Relaxed structures from a DFT study of the ligand transfer F* + SiCl4 → Cl* + SiFCl3, which hands Cl to a top In atom (originally bonded to 3 O and 3 F) on fluorinated bixbyite In2O3(111), with 3.4 F per nm²

They can include metastable forms and reference structures, such as a clean host or a free molecule. Learned potentials proposed many of the starting structures, and made any amorphous part.

A slab (Cl4F12In48O66Si), relaxed in r2SCAN+rVV10 with the first 43 atoms held:
131
Lattice="14.3236 0 0 -7.1618 12.4046 0 0 0 25" pbc="T T F"
F 4.151 0.143 6.001
F 12.12 3.526 6
F 5.206 8.733 6
F -0.077 6.39 6.285
F 1.662 9.144 6.285
F -1.592 9.274 6.285
O 3.451 6.006 6.653
O -3.689 6.41 6.653
O 0.23 12.391 6.653
O 8.844 3.03 6.839
O 5.36 3.228 6.839
O 7.274 6.145 6.839
O 10.521 0.148 6.889
O 2.026 3.216 6.889
O 8.93 9.039 6.889
In -1.907 5.341 7.19
In 3.485 8.084 7.189
In -1.586 11.382 7.19
In 3.672 1.929 7.34
In 7.034 1.99 7.258
In 10.812 2.217 7.339
In 9.079 5.097 7.258
In 5.366 5.315 7.258
In 6.993 8.256 7.339
In -0.003 8.269 7.433
In 1.715 5.209 7.535
In -3.512 8.311 7.536
In 1.789 11.287 7.535
In 0.351 2.24 7.654
In -5.401 10.977 7.654
In 5.042 11.591 7.654
O 1.878 0.639 7.798
O 12.827 1.309 7.797
O 6.772 10.455 7.797
O -0.246 4.362 8.107
O 3.502 10.012 8.106
O -3.265 10.432 8.107
O 5.278 0.785 8.201
O 11.001 4.179 8.202
O 5.2 7.438 8.201
O -1.668 7.31 8.318
O 1.661 7.307 8.317
O -0.001 10.191 8.318
O 7.311 2.246 9.329
O 5.448 4.946 9.329
O 8.719 5.212 9.33
O 10.552 1.846 9.533
O 3.481 2.338 9.536
O 7.444 8.218 9.536
O 1.936 4.873 9.706
O -3.913 8.291 9.709
O 1.972 11.644 9.707
O 0.292 2.022 9.831
O -5.562 11.138 9.835
O 5.262 11.649 9.833
In 12.536 1.353 10.148
In 2.059 0.869 10.154
In 5.419 1.283 10.21
In 10.495 4.054 10.209
In 5.563 7.064 10.208
In 6.881 10.183 10.156
In 0 4.139 10.311
In -3.584 10.332 10.317
In 3.575 10.337 10.312
In 7.16 4.133 10.366
In 8.758 1.205 10.462
In 3.824 4.214 10.465
In 1.784 6.921 10.47
In 8.897 6.985 10.468
In -2.062 7.399 10.471
In 0.273 10.487 10.47
O -0.295 6.251 10.786
O 1.896 9.024 10.788
O -1.607 9.536 10.789
O -1.927 3.398 10.93
O 5.179 9.039 10.93
O -3.264 12.371 10.938
O 6.881 0.045 11.122
O 10.84 5.936 11.128
O 3.761 6.421 11.127
O 5.598 3.039 11.38
O 8.887 3.328 11.379
O 6.995 6.031 11.378
O 1.658 0.979 12.292
O 12.641 0.959 12.288
O 7.163 10.475 12.303
O 9.128 0.846 12.463
O 0.257 3.936 12.51
O 3.331 4.075 12.465
O 9.023 7.481 12.47
O -3.89 10.211 12.528
O 3.628 10.66 12.518
O 1.49 6.968 12.825
O -1.869 7.628 12.824
O 0.38 10.207 12.825
In -0.351 6.033 12.971
In 2.112 9.082 12.973
In -1.764 9.691 12.974
In 14.312 0.007 13.145
In -1.706 3.06 13.098
In 5.361 9.396 13.097
In -3.666 12.349 13.109
In 7.338 0.01 13.317
In 3.502 6.044 13.323
In 10.646 6.344 13.322
In 10.841 0.183 13.444
In 1.895 2.924 13.44
In 8.961 2.956 13.46
In 5.239 3.159 13.461
In 7.277 6.273 13.457
In 8.741 9.291 13.465
O -2.021 5.055 13.748
O 3.792 8.125 13.75
O -1.766 11.631 13.735
O 7.056 2.114 13.873
O 8.962 5.05 13.874
O 5.462 5.229 13.877
O 3.664 1.841 14.012
O 10.892 2.257 14.008
O 6.911 8.292 14.001
F 0.026 1.904 14.309
F -5.555 11.451 14.286
F 5.502 11.52 14.327
F 2.174 4.749 14.64
F -4.123 8.121 14.642
F 1.955 11.915 14.64
Cl -3.345 11.192 16.489
Cl 8.049 9.634 16.713
Cl 1.056 0.523 17.075
Si -5.151 11.177 17.408
Cl -4.877 10.931 19.396
